Relaxed crystal structures

Nb3MnP4 (P-6m2), relaxed in r2SCAN+rVV10:
{"group": "P-6m2", "cell": {"a": 3.355, "c": 25.36}, "sites": [["Nb", "2g", 0, 0, 0.0652], ["Nb", "2g", 0, 0, 0.1956], ["Nb", "2g", 0, 0, 0.3263], ["Mn", "2g", 0, 0, 0.4455], ["P", "1c", "1/3", "2/3", 0], ["P", "1f", "2/3", "1/3", 0.5], ["P", "2h", "1/3", "2/3", 0.1302], ["P", "2h", "1/3", "2/3", 0.2601], ["P", "2h", "1/3", "2/3", 0.3887]]}

Nb3MnP4 (P63/mmc), relaxed in r2SCAN+rVV10:
{"group": "P6_3/mmc", "cell": {"a": 3.369, "c": 25.356}, "sites": [["Mn", "2a", 0, 0, 0], ["Nb", "2b", 0, 0, 0.25], ["Nb", "4e", 0, 0, 0.1195], ["P", "4f", "1/3", "2/3", 0.0573], ["P", "4f", "1/3", "2/3", 0.1854]]}

Nb3MnP4 (Pmm2), relaxed in r2SCAN+rVV10:
{"group": "Pmm2", "cell": {"a": 3.309, "b": 3.298, "c": 11.068}, "sites": [["P", "1d", 0.5, 0.5, 0], ["Mn", "1a", 0, 0, 0.0644], ["P", "1b", 0, 0.5, 0.2231], ["Nb", "1c", 0.5, 0, 0.3107], ["P", "1a", 0, 0, 0.4829], ["Nb", "1d", 0.5, 0.5, 0.5698], ["P", "1c", 0.5, 0, 0.7426], ["Nb", "1b", 0, 0.5, 0.8296]]}

Nb3MnP4 (Pnnm), relaxed in r2SCAN+rVV10:
{"group": "Pnnm", "cell": {"a": 5.858, "b": 12.856, "c": 3.368}, "sites": [["Nb", "2a", 0, 0, 0], ["Nb", "4g", 0.0014, 0.2506, 0], ["Mn", "2c", 0, 0.5, 0], ["P", "4g", 0.33, 0.6249, 0], ["P", "4g", 0.3346, 0.876, 0]]}

NbP (P63/mmc), relaxed in r2SCAN+rVV10:
{"group": "P6_3/mmc", "cell": {"a": 3.319, "c": 13.333}, "sites": [["Nb", "2a", 0, 0, 0], ["Nb", "2b", 0, 0, 0.25], ["P", "4f", "1/3", "2/3", 0.1259]]}

Nb3MnP4 (P-6m2), relaxed in r2SCAN+rVV10:
{"group": "P-6m2", "cell": {"a": 3.348, "c": 50.836}, "sites": [["Nb", "2g", 0, 0, 0.0326], ["Nb", "2g", 0, 0, 0.0977], ["Nb", "2g", 0, 0, 0.1628], ["Nb", "2g", 0, 0, 0.2279], ["Nb", "2g", 0, 0, 0.293], ["Nb", "2g", 0, 0, 0.3583], ["Mn", "2g", 0, 0, 0.4179], ["Mn", "2g", 0, 0, 0.4728], ["P", "1c", "1/3", "2/3", 0], ["P", "1d", "1/3", "2/3", 0.5], ["P", "2h", "1/3", "2/3", 0.0651], ["P", "2h", "1/3", "2/3", 0.1302], ["P", "2h", "1/3", "2/3", 0.1953], ["P", "2h", "1/3", "2/3", 0.2604], ["P", "2h", "1/3", "2/3", 0.3253], ["P", "2h", "1/3", "2/3", 0.3895], ["P", "2i", "2/3", "1/3", 0.4453]]}

Nb3MnP4 (P63/mmc), relaxed in r2SCAN+rVV10:
{"group": "P6_3/mmc", "cell": {"a": 3.38, "c": 25.796}, "sites": [["Mn", "2a", 0, 0, 0], ["Nb", "2d", "2/3", "1/3", 0.25], ["Nb", "4f", "2/3", "1/3", 0.1221], ["P", "4f", "1/3", "2/3", 0.061], ["P", "4f", "1/3", "2/3", 0.1868]]}

Nb3MnP4 (Amm2), relaxed in r2SCAN+rVV10:
{"group": "Amm2", "cell": {"a": 3.329, "b": 3.357, "c": 22.903}, "sites": [["P", "2b", 0.5, 0, 0.5], ["Mn", "2a", 0, 0, 0.0249], ["P", "2a", 0, 0, 0.1289], ["Nb", "2b", 0.5, 0, 0.6693], ["P", "2a", 0, 0, 0.7521], ["Nb", "2b", 0.5, 0, 0.2927], ["P", "2b", 0.5, 0, 0.8758], ["Nb", "2a", 0, 0, 0.417]]}

Nb3MnP4 (P-6m2), relaxed in r2SCAN+rVV10:
{"group": "P-6m2", "cell": {"a": 3.35, "c": 12.832}, "sites": [["Mn", "1a", 0, 0, 0], ["Nb", "1b", 0, 0, 0.5], ["Nb", "2g", 0, 0, 0.2412], ["P", "2h", "1/3", "2/3", 0.1181], ["P", "2h", "1/3", "2/3", 0.3718]]}
